Relaxed structures from a DFT study of a Si dangling bond (backed by three Si) near the interface of HfO2 on Si(001)

They can include metastable forms and reference structures, such as a clean host or a free molecule. Learned potentials proposed many of the starting structures, and made any amorphous part.

A reaction's end (H4Hf39O90Si104, charge +1, net moment 1 μB), relaxed in r2SCAN:
237
Lattice="10.8885 0 0 0 10.8885 0 -0.3885 -0.5417 31.6355" pbc="T T T"
O 1.307 9.322 0.161
Si 7.365 3.058 0.34
O 1.104 4.088 0.341
Si 7.612 8.359 0.386
Si 0.141 10.459 0.383
Si 5.378 10.733 0.443
Si 0.193 5.394 0.539
Si 2.389 3.056 0.55
Si 5.83 4.914 0.666
Si 2.435 8.258 0.669
H 9.858 4.956 1.444
Si 1.208 1.287 1.659
Si 9.3 9.467 1.677
Si 6.545 1.391 1.823
Si 8.94 3.761 1.943
Si 3.969 4.094 1.912
Si 6.654 6.744 1.875
Si 3.936 9.528 1.885
Si 1.23 6.815 2.017
Si 7.977 -0.024 3.088
Si 10.662 2.574 3.09
Si 2.511 -0.001 3.175
Si 5.256 8.095 3.21
Si 10.584 8.136 3.188
Si 5.178 2.631 3.274
Si 2.588 5.402 3.284
Si 7.94 5.402 3.316
Si 9.319 1.278 4.529
Si 1.126 3.998 4.492
Si 1.118 9.5 4.513
Si 6.635 9.498 4.501
Si 3.833 1.3 4.619
Si 6.54 4.024 4.61
Si 9.341 6.747 4.614
Si 3.89 6.792 4.625
Si 5.257 -0.063 5.904
Si 10.666 -0.054 5.921
Si 2.469 2.679 5.929
Si 7.966 2.663 5.905
Si 10.72 5.377 5.917
Si 7.958 8.14 5.912
Si 2.485 8.152 5.916
Si 5.217 5.402 5.98
Si 1.13 1.315 7.279
Si 6.606 1.303 7.279
Si 3.841 4.033 7.306
Si 9.334 4.029 7.256
Si 1.168 6.752 7.292
Si 6.609 6.781 7.28
Si 3.881 9.484 7.262
Si 9.315 9.477 7.294
Si 2.524 -0.036 8.614
Si 5.238 2.67 8.646
Si 10.68 2.686 8.645
Si 7.986 5.412 8.61
Si 5.228 8.122 8.638
Si 7.957 -0.05 8.669
Si 2.515 5.404 8.69
Si 10.68 8.113 8.653
Si 3.859 1.308 9.999
Si 9.333 1.332 10.002
Si 1.146 4.028 10.032
Si 6.624 4.067 9.959
Si 9.328 6.741 10.014
Si 3.907 6.761 10.024
Si 1.184 9.487 9.974
Si 6.573 9.474 10.015
Si 10.734 -0.02 11.336
Si 7.989 2.738 11.339
Si 5.202 -0.047 11.382
Si 2.519 2.664 11.398
Si 5.281 5.387 11.375
Si 10.693 5.399 11.41
Si 2.538 8.14 11.361
Si 7.921 8.077 11.364
Si 6.561 1.415 12.619
Si 9.338 9.479 12.582
Si 3.919 4.021 12.718
Si 1.224 6.756 12.717
Si 1.172 1.309 12.788
Si 9.338 4.047 12.787
Si 6.604 6.716 12.802
Si 3.858 9.473 12.781
Si 7.976 0.037 13.822
Si 10.676 8.14 13.967
Si 5.262 2.69 14.138
Si 2.632 5.406 14.101
Si 5.199 8.076 14.146
Si 2.525 -0.042 14.196
Si -0.148 2.717 14.168
Si 7.975 5.361 14.213
Si 6.658 9.589 15.146
Si 9.226 1.319 15.311
Si 9.451 6.758 15.409
Si 1.107 9.411 15.436
Si 3.95 1.298 15.547
Si 1.288 4.085 15.503
Si 6.58 4.019 15.612
Si 3.907 6.719 15.64
Si 8.097 8.345 16.454
Si 10.317 10.6 16.573
Si 0.326 5.861 16.731
Si 1.975 7.617 16.673
Si 5.541 -0.018 16.762
Si 7.673 2.294 16.804
Si 2.895 2.956 16.888
Si 5.129 5.202 17.117
O 9.165 9.484 17.193
O 6.624 1.106 17.321
O 6.954 7.647 17.323
O 4.011 4.016 17.543
O 10.585 0.416 18.03
H 8.37 2.838 17.994
O 4.989 9.888 17.956
H 2.169 8.041 18.076
O -0.016 5.401 18.232
O 2.323 2.293 18.253
O 5.716 5.753 18.537
Hf 5.973 7.996 19.062
Hf 9.232 10.232 19.33
O 7.727 8.973 19.396
Hf 1.003 1.399 19.484
O 1.678 10.293 19.547
O 3.913 7.892 19.585
Hf 3.682 10.006 19.722
O 10.58 2.839 19.79
O 8.582 6.143 19.842
O 8.095 0.907 19.882
O 4.351 1.064 19.928
O 5.998 3.017 20.031
Hf 10.12 4.858 19.994
Hf 3.971 3.169 20.255
O 10.126 8.741 20.311
O 2.506 4.558 20.494
Hf 6.848 4.949 20.468
O 5.508 9.719 20.616
O 8.522 3.777 20.689
O 10.495 0.377 20.794
Hf 6.263 0.885 20.785
O 6.528 7.12 20.754
O 2.111 1.977 21.072
O 4.837 5.056 21.078
Hf 3.357 6.619 21.157
Hf 8.396 7.852 21.18
Hf 9.223 2.006 21.405
O 0.371 5.288 21.549
Hf 0.874 9.582 21.49
O 1.544 7.652 21.583
O 2.968 10.073 21.643
O 7.655 9.904 21.873
O 7.318 1.938 22.194
O 4.087 2.87 22.267
Hf 1.677 3.821 22.298
O 4.439 7.68 22.343
O 9.162 6.359 22.412
O 6.926 4.945 22.511
O 5.259 0.455 22.65
O -0.204 2.835 22.565
Hf 3.214 0.863 22.771
Hf 5.719 9.123 22.776
O 3.06 5.437 22.946
O 10.215 8.75 22.858
Hf 0.186 6.78 23.007
O 7.443 7.976 23.245
O 1.107 -0.226 23.265
Hf 5.044 4.535 23.253
O 9.25 0.784 23.397
O 2.061 2.274 23.688
Hf 8.647 9.772 23.721
Hf 7.867 6.023 24.025
Hf 0.234 1.49 24.102
Hf 6.806 1.498 24.112
O 0.89 5.053 24.063
O 1.664 7.745 24.349
O 6.026 3.265 24.435
O 6.72 10.366 24.43
O 3.332 -0.238 24.513
O 5.757 6.013 24.519
O 9.962 6.672 24.837
O 5 8.621 24.769
Hf 2.647 6.009 24.962
O 3.703 4.259 25.112
O 8.581 4.435 25.213
Hf 1.695 9.588 25.285
O 0.287 2.874 25.55
O 5.158 1.348 25.607
O 8.91 9.635 25.709
O 0.755 0.41 25.804
O 8.027 1.529 25.768
Hf 10.552 4.817 25.765
O 7.684 7.062 25.845
Hf 4.806 10.296 25.941
Hf 5.706 7.275 26.103
Hf 4.421 3.008 26.432
O 3.684 6.877 26.484
O 1.443 5.676 26.557
Hf 9.442 7.794 26.571
O 0.395 8.71 26.747
Hf 7.829 3.304 26.844
O 3.08 9.527 26.813
O 5.979 4.204 26.918
O 6.268 9.21 27.059
Hf 8.053 -0.123 27.329
O 2.545 2.704 27.347
Hf 0.516 1.84 27.373
O 9.803 3.396 27.354
O 9.934 6.006 27.504
O 9.862 0.511 27.869
O 4.558 0.343 27.985
O 7.159 1.72 28.034
Hf 2.372 6.707 28.125
O 6.146 6.745 28.111
O 8.942 8.91 28.217
O 1.469 0.25 28.571
O 3.715 5.304 28.634
Hf -0.018 9.73 28.689
O 4.772 2.967 28.784
O 7.878 4.363 28.755
Hf 3.18 9.993 28.847
Hf 5.893 4.909 28.901
Hf 10.107 4.648 28.992
O 1.684 8.496 29.027
O 0.563 3.017 29.088
Hf 2.551 3.651 29.143
O 6.981 -0.44 29.204
O 1.249 5.398 29.204
O 4.397 8.451 29.24
Hf 6.374 8.492 29.176
Hf 5.749 1.216 29.344
O 7.469 7.341 30.497
O 10.212 10.237 30.507
O 4.438 -0.025 30.665
O 2.75 2.469 30.753
O 5.286 4.95 30.795
O 9.843 5.239 30.896
H 2.681 7 31.166
O 6.081 9.014 31.607

A reaction's end (H4Hf39O90Si104, charge +1, net moment 1 μB), relaxed in r2SCAN:
237
Lattice="10.8885 0 0 0 10.8885 0 -0.3885 -0.5417 31.6355" pbc="T T T"
O 1.242 9.277 0.165
O 1.083 4.101 0.282
Si 7.453 2.976 0.355
Si 7.615 8.403 0.381
Si 0.107 10.441 0.38
Si 5.319 10.714 0.427
Si 2.289 3.031 0.523
Si 6.161 4.969 0.578
Si 10.763 5.151 0.647
Si 2.331 8.17 0.679
H 4.564 4.815 1.136
Si 1.162 1.265 1.663
Si 9.276 9.487 1.7
Si 6.494 1.378 1.799
Si 9.146 3.935 1.805
Si 3.868 9.478 1.844
Si 6.701 6.803 1.911
Si 1.056 6.711 1.959
Si 3.707 3.94 2.124
Si 7.939 -0.007 3.089
Si 10.625 2.589 3.084
Si 2.506 -0.006 3.158
Si 5.214 8.1 3.2
Si 10.576 8.146 3.192
Si 5.212 2.626 3.303
Si 8.031 5.423 3.266
Si 2.453 5.456 3.349
Si 9.299 1.289 4.521
Si 1.074 3.972 4.535
Si 1.111 9.51 4.507
Si 6.608 9.497 4.496
Si 3.82 1.294 4.619
Si 6.59 4.067 4.57
Si 3.867 6.795 4.628
Si 9.339 6.778 4.632
Si 5.243 -0.062 5.908
Si 10.65 -0.047 5.909
Si 2.46 2.675 5.939
Si 7.96 2.677 5.899
Si 10.693 5.386 5.94
Si 2.472 8.166 5.919
Si 7.936 8.15 5.917
Si 5.223 5.405 5.954
Si 1.115 1.311 7.281
Si 6.598 1.312 7.271
Si 3.848 4.035 7.293
Si 9.314 4.036 7.271
Si 1.163 6.757 7.295
Si 6.592 6.787 7.278
Si 3.868 9.49 7.269
Si 9.306 9.485 7.29
Si 2.509 -0.032 8.619
Si 5.232 2.674 8.644
Si 10.672 2.692 8.646
Si 7.967 5.421 8.615
Si 5.217 8.128 8.64
Si 7.952 -0.038 8.664
Si 2.519 5.408 8.682
Si 10.67 8.12 8.651
Si 3.852 1.312 9.998
Si 9.329 1.336 10.002
Si 1.147 4.032 10.025
Si 6.615 4.07 9.963
Si 9.321 6.745 10.012
Si 3.902 6.764 10.026
Si 1.175 9.488 9.977
Si 6.57 9.48 10.01
Si 10.728 -0.015 11.337
Si 7.986 2.744 11.338
Si 5.198 -0.042 11.378
Si 2.515 2.67 11.396
Si 5.275 5.391 11.377
Si 10.692 5.404 11.403
Si 2.532 8.143 11.361
Si 7.917 8.085 11.361
Si 6.559 1.418 12.616
Si 9.335 9.482 12.583
Si 3.914 4.024 12.718
Si 1.221 6.758 12.716
Si 1.17 1.313 12.787
Si 9.339 4.051 12.783
Si 6.603 6.721 12.8
Si 3.857 9.476 12.777
Si 7.974 0.043 13.82
Si 10.675 8.142 13.966
Si 5.26 2.693 14.135
Si 2.63 5.41 14.101
Si 5.199 8.081 14.143
Si 2.525 -0.038 14.192
Si -0.149 2.722 14.166
Si 7.977 5.367 14.209
Si 6.66 9.593 15.143
Si 9.228 1.322 15.31
Si 9.453 6.76 15.409
Si 1.109 9.413 15.432
Si 3.951 1.3 15.544
Si 1.289 4.087 15.503
Si 6.582 4.021 15.605
Si 3.909 6.723 15.638
Si 8.1 8.349 16.45
Si 10.321 10.603 16.57
Si 0.329 5.865 16.732
Si 1.977 7.62 16.672
Si 5.543 -0.013 16.759
Si 7.674 2.299 16.801
Si 2.899 2.96 16.886
Si 5.135 5.206 17.111
O 9.169 9.487 17.189
O 6.623 1.113 17.319
O 6.956 7.649 17.315
O 4.016 4.02 17.538
O 10.595 0.415 18.028
H 8.37 2.845 17.99
O 4.994 9.891 17.952
H 2.172 8.046 18.075
O -0.006 5.404 18.234
O 2.332 2.299 18.254
O 5.726 5.754 18.531
Hf 5.983 7.999 19.057
Hf 9.243 10.229 19.329
O 7.741 8.968 19.389
Hf 1.014 1.398 19.481
O 1.689 10.293 19.545
O 3.923 7.894 19.582
Hf 3.692 10.007 19.721
O 10.593 2.84 19.787
O 8.596 6.142 19.84
O 8.106 0.907 19.87
O 4.356 1.066 19.92
O 6.006 3.016 20.024
Hf 10.136 4.858 19.997
Hf 3.976 3.172 20.248
O 10.139 8.739 20.313
O 2.516 4.561 20.492
Hf 6.86 4.951 20.457
O 5.524 9.724 20.607
O 8.534 3.777 20.68
O 6.54 7.12 20.746
O 10.506 0.376 20.792
Hf 6.273 0.897 20.768
O 2.12 1.978 21.07
O 4.85 5.055 21.07
Hf 3.371 6.621 21.157
Hf 8.409 7.849 21.176
Hf 9.238 2.006 21.398
Hf 0.886 9.583 21.492
O 0.386 5.287 21.555
O 1.56 7.653 21.586
O 2.98 10.075 21.642
O 7.68 9.895 21.863
O 7.334 1.936 22.177
O 4.091 2.875 22.26
Hf 1.693 3.822 22.301
O 4.457 7.683 22.335
O 9.184 6.362 22.413
O 6.944 4.958 22.497
O 5.274 0.46 22.638
O -0.193 2.835 22.564
Hf 3.226 0.867 22.767
Hf 5.738 9.129 22.761
O 3.078 5.439 22.946
O 10.238 8.75 22.865
Hf 0.208 6.78 23.013
Hf 5.065 4.534 23.243
O 7.457 7.973 23.238
O 1.115 -0.222 23.265
O 9.255 0.787 23.396
O 2.071 2.275 23.689
Hf 8.664 9.767 23.719
Hf 7.888 6.021 24.02
Hf 0.243 1.495 24.105
Hf 6.834 1.494 24.097
O 0.912 5.054 24.07
O 6.066 3.265 24.394
O 1.689 7.742 24.356
O 6.734 10.362 24.414
O 3.339 -0.227 24.511
O 5.771 6.014 24.512
O 9.984 6.673 24.841
O 5.005 8.631 24.756
Hf 2.672 6.004 24.967
O 3.724 4.246 25.111
O 8.606 4.437 25.214
Hf 1.704 9.591 25.285
O 5.176 1.355 25.586
O 0.301 2.879 25.552
O 8.923 9.637 25.705
O 0.772 0.417 25.807
O 8.049 1.521 25.764
Hf -0.313 4.826 25.78
O 7.702 7.07 25.831
Hf 4.815 10.305 25.93
Hf 5.723 7.292 26.079
Hf 4.42 2.99 26.437
O 3.717 6.863 26.493
O 1.47 5.684 26.564
Hf 9.457 7.791 26.576
O 0.403 8.72 26.748
Hf 7.859 3.299 26.833
O 3.094 9.526 26.803
O 5.991 4.181 26.882
O 6.284 9.227 27.045
Hf 8.067 -0.123 27.321
Hf 0.529 1.847 27.377
O 2.555 2.714 27.361
O 9.831 3.401 27.368
O 9.948 6.014 27.512
O 9.875 0.514 27.869
O 4.562 0.36 27.972
O 7.161 1.719 28.023
Hf 2.404 6.718 28.137
O 6.182 6.758 28.083
O 8.948 8.917 28.214
O 1.483 0.252 28.576
O 7.884 4.362 28.712
O 3.734 5.319 28.688
Hf -0.009 9.734 28.69
O 4.783 2.979 28.791
Hf 5.929 4.917 28.831
Hf 3.192 9.996 28.843
Hf 10.147 4.654 29.022
O 1.696 8.502 29.029
O 0.589 3.006 29.106
O 6.982 -0.437 29.204
Hf 2.562 3.659 29.166
O 1.259 5.403 29.196
O 4.405 8.437 29.209
Hf 6.385 8.499 29.16
Hf 5.76 1.223 29.339
O 7.498 7.391 30.498
O 10.204 10.246 30.504
O 4.405 -0.041 30.638
O 2.8 2.519 30.812
O 5.472 5.015 30.768
O 9.753 5.155 30.902
H 2.605 6.946 31.171
O 6.055 9.022 31.604

A reaction's end (H4Hf39O90Si104, charge +1, net moment 1 μB), relaxed in r2SCAN:
237
Lattice="10.8885 0 0 0 10.8885 0 -0.3885 -0.5417 31.6355" pbc="T T T"
O 6.513 9.643 0.081
O 1.299 9.317 0.155
O 1.18 4.148 0.303
Si 5.155 10.499 0.312
Si 7.428 3.091 0.354
Si 7.638 8.4 0.421
Si 0.152 10.473 0.383
Si 2.402 3.08 0.554
Si 5.865 4.929 0.668
Si 10.811 5.144 0.654
Si 2.313 8.143 0.671
H 5.592 0.774 1.325
Si 1.22 1.312 1.659
Si 9.327 9.498 1.704
Si 9.177 3.943 1.811
Si 3.991 4.127 1.915
Si 6.687 6.767 1.874
Si 3.835 9.399 1.901
Si 6.749 1.654 2.034
Si 1.071 6.709 1.985
Si 8.027 -0.003 3.137
Si 10.676 2.612 3.091
Si 2.534 0.025 3.162
Si 5.285 8.096 3.219
Si 10.614 8.167 3.214
Si 2.574 5.442 3.261
Si 8.055 5.448 3.253
Si 5.205 2.759 3.373
Si 1.159 4.012 4.494
Si 1.153 9.533 4.522
Si 6.642 9.527 4.513
Si 3.869 1.319 4.619
Si 9.368 1.322 4.555
Si 6.641 4.13 4.623
Si 3.896 6.806 4.62
Si 9.363 6.795 4.632
Si 5.28 -0.033 5.92
Si 10.701 -0.026 5.937
Si 2.498 2.699 5.933
Si 8.004 2.706 5.919
Si 10.749 5.404 5.913
Si 2.513 8.179 5.922
Si 7.973 8.173 5.927
Si 5.257 5.456 5.985
Si 1.161 1.343 7.293
Si 6.636 1.338 7.283
Si 3.885 4.056 7.296
Si 9.37 4.065 7.27
Si 1.195 6.776 7.292
Si 6.628 6.826 7.304
Si 3.904 9.509 7.273
Si 9.341 9.505 7.302
Si 2.546 -0.012 8.626
Si 8.009 5.442 8.617
Si 7.984 -0.019 8.674
Si 5.265 2.696 8.653
Si 10.709 2.715 8.656
Si 2.548 5.426 8.684
Si 10.703 8.134 8.657
Si 5.248 8.158 8.659
Si 3.884 1.332 10.006
Si 9.36 1.358 10.008
Si 1.179 4.054 10.036
Si 6.65 4.092 9.965
Si 3.929 6.782 10.031
Si 9.352 6.765 10.021
Si 1.205 9.507 9.98
Si 6.599 9.506 10.025
Si -0.135 0.001 11.341
Si 8.011 2.761 11.345
Si 5.224 -0.022 11.391
Si 2.542 2.686 11.404
Si 5.301 5.407 11.38
Si 10.718 5.421 11.413
Si 7.943 8.1 11.369
Si 2.556 8.158 11.367
Si 6.581 1.439 12.625
Si 9.358 9.5 12.588
Si 3.94 4.041 12.725
Si 1.243 6.775 12.725
Si 1.192 1.329 12.792
Si 9.361 4.066 12.791
Si 6.624 6.735 12.805
Si 3.878 9.492 12.784
Si 7.991 0.056 13.825
Si 10.692 8.156 13.97
Si 5.278 2.707 14.144
Si 2.649 5.422 14.107
Si 5.215 8.092 14.147
Si 2.542 -0.025 14.198
Si -0.131 2.733 14.172
Si 7.993 5.377 14.214
Si 6.673 9.605 15.147
Si 9.241 1.334 15.314
Si 9.467 6.773 15.411
Si 1.123 9.426 15.437
Si 1.305 4.098 15.509
Si 3.964 1.313 15.553
Si 6.598 4.033 15.615
Si 3.923 6.735 15.645
Si 8.107 8.354 16.45
Si 10.328 -0.278 16.57
Si 0.34 5.875 16.731
Si 1.988 7.631 16.674
Si 5.551 -0.007 16.763
Si 7.684 2.305 16.808
Si 2.908 2.968 16.895
Si 5.143 5.213 17.115
O 9.176 9.494 17.192
O 6.634 1.117 17.325
O 6.964 7.656 17.319
O 4.024 4.028 17.549
O 10.593 0.426 18.028
H 8.38 2.847 17.999
O 4.997 9.895 17.955
H 2.176 8.059 18.077
O -0.005 5.413 18.232
O 2.343 2.309 18.27
O 5.732 5.761 18.536
Hf 5.978 8 19.056
Hf 9.239 10.231 19.322
O 7.732 8.976 19.395
Hf 1.007 1.398 19.479
O 1.677 10.291 19.543
O 3.914 7.887 19.579
Hf 3.68 10 19.716
O 10.586 2.84 19.787
O 8.585 6.146 19.838
O 8.097 0.902 19.872
O 4.346 1.058 19.926
O 5.992 3.014 20.02
Hf 10.122 4.859 19.985
Hf 3.964 3.165 20.239
O 10.129 8.739 20.306
O 2.498 4.55 20.491
Hf 6.844 4.951 20.452
O 5.506 9.715 20.609
O 8.52 3.776 20.67
O 10.496 0.376 20.791
Hf 6.263 0.883 20.771
O 6.529 7.125 20.75
O 2.107 1.968 21.074
O 4.831 5.051 21.063
Hf 3.352 6.611 21.149
Hf 8.399 7.85 21.175
Hf 9.221 2.007 21.391
O 0.365 5.281 21.548
Hf 0.871 9.575 21.486
O 1.539 7.645 21.584
O 2.965 10.07 21.64
O 7.647 9.901 21.875
O 7.319 1.936 22.173
O 4.082 2.864 22.257
Hf 1.67 3.811 22.293
O 4.434 7.671 22.331
O 9.157 6.353 22.41
O 6.921 4.956 22.492
O 5.262 0.454 22.641
O -0.211 2.824 22.564
Hf 3.216 0.864 22.761
Hf 5.714 9.115 22.76
O 3.056 5.424 22.941
O 10.203 8.74 22.852
Hf 0.18 6.77 23.008
Hf 5.047 4.52 23.238
O 7.436 7.972 23.243
O 1.093 -0.247 23.269
O 9.232 0.78 23.402
O 2.053 2.262 23.685
Hf 8.639 9.762 23.72
Hf 7.857 6.017 24.017
Hf 0.227 1.477 24.1
Hf 6.815 1.496 24.092
O 0.878 5.038 24.059
O 6.073 3.271 24.393
O 1.658 7.726 24.352
O 6.702 10.361 24.435
O 3.324 -0.242 24.503
O 5.739 6.005 24.508
O 9.951 6.66 24.836
O 4.984 8.612 24.752
Hf 2.639 5.978 24.952
O 3.699 4.226 25.11
O 8.565 4.43 25.208
Hf 1.691 9.576 25.274
O 5.143 1.365 25.573
O 0.268 2.857 25.55
O 8.906 9.627 25.706
O 0.751 0.395 25.804
O 8.017 1.517 25.772
Hf 10.529 4.8 25.769
O 7.666 7.056 25.838
Hf 4.82 10.302 25.905
Hf 5.682 7.265 26.083
Hf 4.378 2.98 26.457
O 1.423 5.644 26.541
O 3.666 6.846 26.485
Hf 9.428 7.774 26.568
O 0.384 8.692 26.75
Hf 7.799 3.308 26.834
O 3.098 9.499 26.788
O 5.937 4.187 26.9
O 6.27 9.213 27.034
Hf 8.041 -0.116 27.309
Hf 0.492 1.829 27.374
O 2.508 2.694 27.368
O 9.779 3.382 27.357
O 9.91 5.995 27.507
O 9.851 0.486 27.872
O 4.549 0.355 27.958
O 7.129 1.722 28.024
Hf 2.317 6.665 28.104
O 6.122 6.737 28.094
O 8.908 8.89 28.216
O 1.462 0.221 28.561
O 7.832 4.357 28.728
O 3.67 5.294 28.657
Hf -0.027 9.712 28.688
O 4.749 2.961 28.784
Hf 3.178 9.965 28.796
Hf 5.854 4.899 28.886
Hf 10.08 4.625 29.02
O 1.701 8.469 29.008
O 0.531 2.98 29.104
Hf 6.442 8.486 29.12
O 6.969 -0.43 29.195
Hf 2.504 3.634 29.174
O 1.197 5.374 29.189
Hf 5.733 1.214 29.336
O 4.48 8.519 29.318
O 7.484 7.415 30.524
O 10.213 10.232 30.504
O 4.363 -0.04 30.651
O 2.778 2.449 30.761
O 5.314 4.956 30.794
O 9.766 5.124 30.915
H 2.61 6.938 31.166

A reaction's end (H4Hf39O90Si104, charge +1, net moment 1 μB), relaxed in r2SCAN:
237
Lattice="10.8885 0 0 0 10.8885 0 -0.3885 -0.5417 31.6355" pbc="T T T"
O 1.338 9.35 0.161
O 1.196 4.146 0.278
Si 7.646 8.384 0.378
Si 0.166 10.478 0.394
Si 5.371 10.715 0.424
Si 2.412 3.072 0.532
Si 10.872 5.188 0.644
Si 7.456 3.179 0.726
Si 5.837 4.971 0.714
Si 2.402 8.217 0.677
Si 1.242 1.313 1.667
Si 9.334 9.476 1.688
Si 6.545 1.34 1.837
Si 9.309 4.025 1.92
Si 3.983 4.103 1.919
Si 6.702 6.793 1.887
Si 3.937 9.501 1.868
Si 1.147 6.746 1.958
Si 8.021 -0.02 3.103
Si 10.734 2.601 3.136
Si 2.557 0.014 3.165
Si 5.289 8.124 3.218
Si 10.635 8.151 3.193
Si 5.226 2.659 3.276
Si 2.593 5.441 3.261
Si 8.056 5.47 3.288
Si 9.362 1.302 4.53
Si 1.197 4.015 4.517
Si 1.163 9.522 4.508
Si 6.672 9.515 4.516
Si 3.88 1.315 4.614
Si 6.634 4.063 4.565
Si 3.918 6.805 4.611
Si 9.389 6.804 4.644
Si 5.296 -0.043 5.911
Si 10.705 -0.038 5.918
Si 2.531 2.695 5.944
Si 8.011 2.687 5.9
Si 5.274 5.417 5.946
Si 10.764 5.397 5.92
Si 2.524 8.168 5.913
Si 7.993 8.168 5.938
Si 1.168 1.331 7.277
Si 6.645 1.329 7.277
Si 3.905 4.055 7.3
Si 9.374 4.051 7.256
Si 1.208 6.773 7.294
Si 6.638 6.796 7.279
Si 3.915 9.501 7.262
Si 9.356 9.504 7.305
Si 2.554 -0.023 8.616
Si 10.717 2.702 8.644
Si 8.017 5.427 8.609
Si 5.259 8.136 8.639
Si 7.993 -0.025 8.673
Si 5.279 2.687 8.652
Si 2.56 5.419 8.682
Si 10.715 8.128 8.658
Si 3.889 1.325 9.997
Si 9.366 1.353 10.005
Si 1.183 4.045 10.026
Si 6.659 4.083 9.966
Si 3.937 6.778 10.027
Si 9.357 6.756 10.013
Si 1.214 9.502 9.979
Si 6.603 9.491 10.012
Si -0.129 -0.006 11.338
Si 8.019 2.752 11.346
Si 5.227 -0.035 11.381
Si 2.546 2.677 11.397
Si 5.307 5.399 11.377
Si 10.722 5.411 11.407
Si 7.947 8.09 11.362
Si 2.563 8.151 11.364
Si 6.581 1.429 12.619
Si 9.359 9.493 12.582
Si 3.941 4.034 12.719
Si 1.245 6.768 12.719
Si 1.195 1.324 12.789
Si 9.365 4.061 12.789
Si 6.626 6.729 12.802
Si 3.881 9.486 12.782
Si 7.991 0.045 13.821
Si 10.692 8.149 13.966
Si 5.278 2.698 14.14
Si 2.648 5.414 14.103
Si 5.217 8.084 14.145
Si 2.542 -0.032 14.197
Si -0.129 2.726 14.171
Si 7.994 5.37 14.212
Si 6.671 9.598 15.146
Si 9.239 1.327 15.308
Si 9.465 6.768 15.408
Si 1.121 9.421 15.436
Si 1.303 4.094 15.508
Si 3.963 1.308 15.551
Si 6.597 4.026 15.612
Si 3.922 6.728 15.64
Si 8.103 8.347 16.45
Si 10.323 -0.285 16.568
Si 0.336 5.87 16.731
Si 1.986 7.624 16.671
Si 5.549 -0.013 16.761
Si 7.684 2.298 16.804
Si 2.904 2.963 16.894
Si 5.14 5.207 17.114
O 9.171 9.487 17.192
O 6.635 1.109 17.321
O 6.96 7.65 17.321
O 4.022 4.022 17.548
O 10.581 0.424 18.026
H 8.38 2.838 17.995
O 4.992 9.892 17.954
H 2.176 8.052 18.073
O -0.015 5.41 18.231
O 2.335 2.308 18.268
O 5.725 5.757 18.537
Hf 5.969 7.996 19.056
Hf 9.225 10.233 19.32
O 7.719 8.976 19.396
Hf 0.994 1.399 19.476
O 1.667 10.292 19.539
O 3.905 7.887 19.576
Hf 3.669 10 19.713
O 10.57 2.838 19.784
O 8.573 6.144 19.84
O 8.082 0.902 19.879
O 4.335 1.058 19.926
O 5.98 3.014 20.027
Hf 10.11 4.856 19.984
Hf 3.952 3.165 20.239
O 10.115 8.741 20.302
O 2.485 4.552 20.488
Hf 6.833 4.949 20.46
O 5.492 9.715 20.611
O 8.507 3.775 20.675
O 10.483 0.376 20.787
Hf 6.248 0.883 20.778
O 6.519 7.124 20.754
O 2.093 1.968 21.073
O 4.818 5.055 21.064
Hf 3.334 6.613 21.144
Hf 8.389 7.85 21.177
Hf 9.207 2.005 21.395
O 0.352 5.281 21.547
Hf 0.857 9.577 21.483
O 1.523 7.646 21.58
O 2.95 10.067 21.635
O 7.631 9.9 21.875
O 7.303 1.937 22.186
O 4.061 2.87 22.256
Hf 1.661 3.813 22.295
O 4.42 7.669 22.329
O 9.142 6.35 22.411
O 6.906 4.94 22.503
O 5.241 0.454 22.643
O -0.222 2.828 22.561
Hf 3.196 0.86 22.759
O 10.186 8.74 22.847
Hf 5.702 9.11 22.758
O 3.038 5.435 22.936
Hf 0.164 6.77 23.005
Hf 5.022 4.532 23.238
O 7.424 7.97 23.244
O 1.078 -0.24 23.262
O 9.227 0.776 23.393
O 2.041 2.262 23.686
Hf 8.625 9.763 23.719
Hf 7.844 6.014 24.021
Hf 0.211 1.483 24.096
Hf 6.786 1.493 24.102
O 0.867 5.044 24.062
O 1.639 7.734 24.346
O 5.999 3.256 24.419
O 6.685 10.358 24.431
O 3.303 -0.253 24.5
O 5.734 6.002 24.514
O 9.938 6.662 24.838
O 4.975 8.596 24.753
Hf 2.622 5.998 24.954
O 3.672 4.246 25.093
O 8.553 4.426 25.213
Hf 1.661 9.578 25.276
O 0.257 2.865 25.546
O 5.13 1.338 25.586
O 8.879 9.623 25.705
O 0.73 0.402 25.799
O 8.005 1.519 25.762
Hf 10.521 4.807 25.771
O 7.657 7.051 25.843
Hf 4.79 10.278 25.899
Hf 5.68 7.262 26.1
Hf 4.39 2.998 26.41
O 1.416 5.664 26.549
O 3.666 6.839 26.491
Hf 9.414 7.776 26.575
O 0.359 8.707 26.742
Hf 7.803 3.297 26.846
O 3.062 9.489 26.792
O 5.943 4.199 26.898
O 6.239 9.206 27.049
Hf 8.02 -0.126 27.31
O 2.516 2.701 27.344
Hf 0.488 1.832 27.367
O 9.779 3.387 27.36
O 9.898 5.996 27.511
O 4.501 0.333 27.939
O 9.828 0.501 27.869
O 7.099 1.708 28.011
Hf 2.335 6.675 28.12
O 6.127 6.741 28.113
O 8.901 8.903 28.217
O 1.442 0.226 28.555
O 7.831 4.33 28.744
O 3.681 5.3 28.683
Hf -0.061 9.726 28.69
O 4.74 2.96 28.767
Hf 3.132 9.936 28.811
Hf 5.864 4.898 28.879
Hf 10.094 4.63 29.021
O 1.653 8.47 29.009
O 0.538 2.983 29.096
O 6.947 -0.433 29.191
Hf 2.514 3.63 29.155
O 1.204 5.376 29.186
Hf 6.382 8.489 29.173
Hf 5.643 1.174 29.274
O 4.402 8.462 29.255
O 7.499 7.36 30.49
O 10.211 10.241 30.518
O 4.439 -0.018 30.654
O 2.788 2.434 30.739
O 5.364 4.869 30.799
H 7.286 2.297 30.886
O 9.771 5.12 30.918
H 2.666 6.996 31.16
O 6.103 9.026 31.588
